Relaxed structures: bilayer BiSe2

The layers stand free in vacuum.

One layer alone (2 Bi and 4 Se atoms), relaxed in r2SCAN+rVV10:
6
Lattice="4.1598 0 0 -2.0799 8.2397 0 0 0 22.68" pbc="T T F"
Se 2.08 7.65 12.194
Se 0 4.46 12.989
Bi 2.08 1.179 13.354
Bi 2.08 6.097 14.348
Se 0 2.818 14.712
Se 0 7.866 15.509
